Relaxed structures: Fm-3m CdF2(111) on I41/amd TbPO4(110)

7 cells of CdF2(111) on 3 of TbPO4(110), with [12-3] along [1-10]; the film is strained by +4.0% and −3.3% in the plane and −0.1% along its normal. The learned potential PET-MAD placed the film on the substrate, for up to three pairs of terminations. DFT then relaxed up to 6 Å on each side of the interface, with the rest of the substrate held and the rest of the film rigid, and the same atoms of each slab alone.

The interface (42 Cd, 84 F, 96 O, 24 P and 24 Tb atoms), relaxed in r2SCAN+rVV10:
270
Lattice="-8.2698 5.132 0 -0.6423 -10.264 0 0 0 50.4" pbc="T T F"
O -1.855 -9.006 6.667
O -1.959 -6.4 6.656
O -4.398 -3.874 6.667
O -4.501 -1.268 6.656
O -6.94 1.258 6.667
O -7.044 3.864 6.656
P -1.913 -7.7 7.459
P -4.455 -2.568 7.459
P -6.998 2.564 7.459
Tb -6.052 -5.133 7.663
Tb -0.325 -5.133 7.663
Tb -2.867 -0.001 7.663
O -3.192 -7.977 8.35
O -0.643 -7.417 8.361
O -5.734 -2.845 8.35
O -3.186 -2.285 8.361
O -8.277 2.287 8.35
O -5.729 2.847 8.361
O -4.432 -5.478 9.168
O -7.671 -4.783 9.163
O -1.944 -4.783 9.163
O -6.974 -0.346 9.168
O -1.247 -0.346 9.168
O -4.487 0.349 9.163
P -3.186 -5.131 10.008
Tb -7.32 -2.566 9.979
Tb -1.592 -2.566 9.979
P -5.729 0.001 10.008
P -0.001 0.001 10.008
Tb -4.135 2.566 9.979
O -0.848 -8.999 10.857
O -2.977 -6.398 10.854
O -3.391 -3.867 10.857
O -5.52 -1.266 10.854
O -5.933 1.265 10.857
O -8.062 3.867 10.854
O -5.838 -6.396 11.564
O -6.259 -3.869 11.564
O -0.531 -3.869 11.564
O -8.38 -1.264 11.564
O -2.653 -1.264 11.564
O -3.074 1.263 11.564
Tb -1.913 -7.698 12.42
P -6.048 -5.132 12.42
P -0.321 -5.132 12.42
Tb -4.456 -2.566 12.42
P -2.864 0 12.42
Tb -6.998 2.566 12.42
O -7.276 -5.495 13.272
O -1.549 -5.495 13.272
O -4.821 -4.769 13.272
O -4.091 -0.363 13.272
O -7.363 0.363 13.272
O -1.636 0.363 13.272
O -3.55 -7.335 14.001
O -8.547 -2.929 14.001
O -2.82 -2.929 14.001
O -6.092 -2.203 14.001
O -0.365 -2.203 14.001
O -5.363 2.203 14.001
Tb -3.185 -5.132 14.853
P -7.32 -2.566 14.853
P -1.592 -2.566 14.853
Tb -5.727 0 14.853
Tb 0 0 14.853
P -4.135 2.566 14.853
O -4.997 -6.437 15.705
O -7.1 -3.827 15.705
O -1.372 -3.827 15.705
O -7.54 -1.305 15.705
O -1.812 -1.305 15.705
O -3.915 1.305 15.705
O -1.694 -8.959 16.434
O -2.134 -6.437 16.434
O -4.236 -3.827 16.434
O -4.676 -1.305 16.434
O -6.779 1.305 16.434
O -7.219 3.827 16.434
P -1.913 -7.698 17.286
Tb -6.048 -5.132 17.286
Tb -0.321 -5.132 17.286
P -4.456 -2.566 17.286
Tb -2.864 0 17.286
P -6.998 2.566 17.286
O -3.141 -8.061 18.138
O -0.686 -7.335 18.138
O -5.684 -2.929 18.138
O -3.228 -2.203 18.138
O -8.226 2.203 18.138
O -5.771 2.929 18.138
O -4.412 -5.495 18.868
O -7.684 -4.769 18.868
O -1.957 -4.769 18.868
O -6.955 -0.363 18.868
O -1.228 -0.363 18.868
O -4.5 0.363 18.868
P -3.185 -5.132 19.72
Tb -7.32 -2.566 19.72
Tb -1.592 -2.566 19.72
P -5.727 0 19.72
P 0 0 19.72
Tb -4.135 2.566 19.72
O -0.859 -9.002 20.576
O -2.959 -6.399 20.57
O -3.403 -3.874 20.583
O -5.51 -1.263 20.576
O -5.944 1.268 20.57
O -8.048 3.87 20.574
O -5.813 -6.39 21.325
O -6.24 -3.862 21.321
O -0.526 -3.878 21.271
O -8.352 -1.275 21.31
O -2.661 -1.277 21.302
O -3.097 1.261 21.283
P -8.568 0.006 22.136
P -2.89 -0.004 22.134
Tb -1.913 -7.696 22.153
P -6.031 -5.126 22.183
Tb -4.468 -2.579 22.19
Tb -6.981 2.587 22.162
O -7.278 -5.466 23.011
O -1.524 -5.492 22.994
O -4.123 -0.368 22.981
O -7.336 0.391 22.976
O -1.668 0.37 22.986
O -4.808 -4.779 23.054
O -0.458 -2.167 23.61
O -3.525 -7.314 23.75
O -2.854 -2.99 23.808
O -8.553 -2.935 23.791
O -5.356 2.279 23.829
O -6.098 -2.25 23.857
Tb -0.068 -0.002 24.538
Tb -3.097 -5.166 24.615
P -1.565 -2.612 24.577
Tb -5.723 0.038 24.573
P -4.719 -7.704 24.656
P -7.386 -2.472 24.683
O -1.225 -3.858 25.418
O -7.62 -1.113 25.353
O -3.842 1.23 25.384
O -1.784 -1.421 25.531
O -4.836 -6.514 25.632
F -7.229 3.736 25.724
O -7.24 -3.578 25.777
F -1.874 -9.16 25.986
F -4.849 -1.217 26.165
F -1.986 -6.306 26.307
F -3.854 -4.066 26.444
F -6.27 0.968 26.566
Cd -8.316 0.077 27.1
Cd -5.533 -2.91 27.357
Cd -3.879 0.608 27.457
Cd -0.734 -8.538 27.617
Cd -1.655 -2.265 27.574
Cd -6.407 3.492 27.602
Cd -3.711 -6.1 27.67
F -7.516 -1.915 28.132
F -5.704 -4.991 28.228
F -0.136 -0.465 28.207
F -7.978 2.038 28.177
F -2.84 -8.231 28.328
F -1.903 -4.486 28.327
F -3.609 -1.486 28.266
F -4.615 2.573 28.264
F -5.491 -2.839 29.697
F -3.387 -5.915 29.849
F -7.698 0.061 29.835
F -4.175 0.609 29.752
F -0.807 -8.658 29.885
F -1.711 -2.138 29.888
F -6.373 3.669 29.923
Cd -2.961 -8.04 30.601
Cd -5.293 -5.091 30.599
Cd -1.448 -4.34 30.568
Cd -7.452 -2.07 30.598
Cd -3.767 -1.473 30.592
Cd -0.054 -0.669 30.584
Cd -6.057 1.494 30.603
F -1.258 -6.503 31.346
F -3.516 -3.647 31.328
F -2.05 0.089 31.333
F -4.974 -7.363 31.381
F -7.203 -4.318 31.382
F -5.76 -0.723 31.412
F -8.042 2.232 31.409
F -2.874 -8.029 32.904
F -5.145 -5.097 32.904
F -1.417 -4.363 32.904
F -7.416 -2.164 32.904
F -3.688 -1.431 32.904
F -5.959 1.502 32.904
F -8.23 4.434 32.904
Cd -4.889 -7.293 33.681
Cd -1.162 -6.56 33.681
Cd -7.16 -4.361 33.681
Cd -3.433 -3.628 33.681
Cd -5.704 -0.695 33.681
Cd -1.976 0.038 33.681
Cd -7.975 2.238 33.681
F -0.906 -8.757 34.458
F -3.176 -5.825 34.458
F -5.448 -2.892 34.458
F -1.72 -2.159 34.458
F -7.719 0.04 34.458
F -3.991 0.773 34.458
F -6.262 3.706 34.458
F -4.873 -7.296 36.007
F -1.146 -6.563 36.007
F -7.144 -4.363 36.007
F -3.417 -3.63 36.007
F -5.688 -0.698 36.007
F -1.96 0.035 36.007
F -7.959 2.235 36.007
Cd -0.89 -8.76 36.784
Cd -3.161 -5.827 36.784
Cd -5.432 -2.894 36.784
Cd -1.704 -2.161 36.784
Cd -7.703 0.038 36.784
Cd -3.975 0.771 36.784
Cd -6.247 3.704 36.784
F -2.905 -8.024 37.561
F -5.176 -5.092 37.561
F -1.448 -4.359 37.561
F -7.447 -2.159 37.561
F -3.719 -1.426 37.561
F -5.99 1.507 37.561
F -8.262 4.439 37.561
F -0.822 -8.763 39.094
F -3.093 -5.831 39.094
F -5.364 -2.898 39.094
F -1.637 -2.165 39.094
F -7.635 0.035 39.094
F -3.908 0.768 39.094
F -6.179 3.7 39.094
Cd -2.822 -8.025 39.875
Cd -5.093 -5.093 39.875
Cd -1.365 -4.359 39.875
Cd -7.364 -2.16 39.875
Cd -3.636 -1.427 39.875
Cd -5.908 1.506 39.875
Cd -8.179 4.438 39.875
F -4.827 -7.289 40.635
F -1.099 -6.556 40.635
F -7.098 -4.356 40.635
F -3.37 -3.623 40.635
F -5.641 -0.691 40.635
F -1.914 0.042 40.635
F -7.912 2.242 40.635
F -2.747 -8.026 42.177
F -5.018 -5.093 42.177
F -1.29 -4.36 42.177
F -7.289 -2.161 42.177
F -3.561 -1.428 42.177
F -5.832 1.505 42.177
F -8.103 4.437 42.177
Cd -4.749 -7.294 42.969
Cd -1.021 -6.561 42.969
Cd -7.02 -4.361 42.969
Cd -3.292 -3.628 42.969
Cd -5.563 -0.696 42.969
Cd -1.835 0.038 42.969
Cd -7.834 2.237 42.969
F -0.718 -8.743 43.747
F -2.989 -5.81 43.747
F -5.26 -2.877 43.747
F -1.532 -2.144 43.747
F -7.531 0.055 43.747
F -3.803 0.788 43.747
F -6.074 3.721 43.747

The strained slab of Fm-3m CdF2(111) alone (42 Cd and 84 F atoms), relaxed in r2SCAN+rVV10:
126
Lattice="-8.2698 5.132 0 -0.6423 -10.264 0 0 0 30.24" pbc="T T F"
F -5.037 -7.294 6.617
F -1.308 -6.562 6.616
F -7.307 -4.362 6.619
F -3.579 -3.629 6.615
F -5.85 -0.696 6.617
F -2.125 0.036 6.616
F -8.123 2.236 6.618
Cd -1.002 -8.745 7.399
Cd -3.272 -5.812 7.398
Cd -5.542 -2.879 7.398
Cd -1.816 -2.146 7.4
Cd -7.814 0.053 7.399
Cd -4.087 0.787 7.401
Cd -6.358 3.719 7.401
F -3.008 -8.013 8.17
F -5.278 -5.081 8.169
F -1.551 -4.348 8.169
F -7.549 -2.15 8.169
F -3.823 -1.415 8.169
F -0.095 -0.683 8.169
F -6.094 1.516 8.169
F -0.926 -8.749 9.713
F -3.196 -5.816 9.711
F -5.467 -2.884 9.712
F -1.739 -2.152 9.714
F -7.737 0.048 9.714
F -4.01 0.781 9.713
F -6.282 3.714 9.715
Cd -2.931 -8.012 10.486
Cd -5.202 -5.08 10.486
Cd -1.473 -4.347 10.486
Cd -7.472 -2.148 10.486
Cd -3.744 -1.414 10.486
Cd -6.015 1.518 10.485
Cd -8.287 4.45 10.486
F -4.936 -7.275 11.259
F -1.208 -6.544 11.259
F -7.207 -4.344 11.259
F -3.479 -3.61 11.258
F -5.75 -0.678 11.258
F -2.022 0.056 11.259
F -8.02 2.254 11.258
F -2.848 -8.01 12.794
F -5.119 -5.077 12.794
F -1.391 -4.344 12.794
F -7.39 -2.145 12.794
F -3.662 -1.412 12.794
F -5.933 1.521 12.794
F -8.204 4.453 12.794
Cd -4.863 -7.274 13.572
Cd -1.135 -6.541 13.572
Cd -7.134 -4.342 13.572
Cd -3.407 -3.608 13.572
Cd -5.678 -0.676 13.572
Cd -1.95 0.057 13.572
Cd -7.949 2.257 13.572
F -0.879 -8.738 14.349
F -3.15 -5.806 14.349
F -5.421 -2.873 14.349
F -1.694 -2.14 14.349
F -7.692 0.06 14.349
F -3.965 0.793 14.349
F -6.236 3.725 14.349
F -4.847 -7.277 15.897
F -1.12 -6.544 15.897
F -7.118 -4.344 15.897
F -3.391 -3.611 15.897
F -5.662 -0.679 15.897
F -1.934 0.055 15.897
F -7.933 2.254 15.897
Cd -0.864 -8.74 16.675
Cd -3.135 -5.808 16.675
Cd -5.406 -2.875 16.675
Cd -1.678 -2.142 16.675
Cd -7.677 0.057 16.675
Cd -3.949 0.79 16.675
Cd -6.221 3.723 16.675
F -2.879 -8.005 17.451
F -5.15 -5.072 17.451
F -1.422 -4.339 17.451
F -7.421 -2.14 17.451
F -3.693 -1.407 17.451
F -5.964 1.526 17.451
F -8.235 4.458 17.451
F -0.796 -8.744 18.984
F -3.067 -5.811 18.984
F -5.338 -2.879 18.984
F -1.61 -2.146 18.984
F -7.609 0.054 18.984
F -3.881 0.787 18.984
F -6.152 3.72 18.984
Cd -2.796 -8.006 19.766
Cd -5.067 -5.073 19.766
Cd -1.339 -4.34 19.766
Cd -7.338 -2.141 19.766
Cd -3.61 -1.408 19.766
Cd -5.882 1.525 19.766
Cd -8.152 4.457 19.766
F -4.801 -7.27 20.525
F -1.073 -6.537 20.525
F -7.072 -4.337 20.525
F -3.344 -3.604 20.525
F -5.615 -0.671 20.525
F -1.887 0.062 20.525
F -7.886 2.261 20.525
F -2.72 -8.007 22.068
F -4.992 -5.074 22.068
F -1.264 -4.341 22.068
F -7.263 -2.142 22.068
F -3.535 -1.408 22.068
F -5.806 1.524 22.068
F -8.077 4.457 22.068
Cd -4.723 -7.275 22.859
Cd -0.995 -6.542 22.859
Cd -6.993 -4.342 22.859
Cd -3.266 -3.609 22.859
Cd -5.537 -0.676 22.859
Cd -1.809 0.057 22.859
Cd -7.808 2.256 22.859
F -0.692 -8.723 23.637
F -2.963 -5.791 23.637
F -5.234 -2.858 23.637
F -1.506 -2.125 23.637
F -7.505 0.074 23.637
F -3.777 0.808 23.637
F -6.048 3.74 23.637
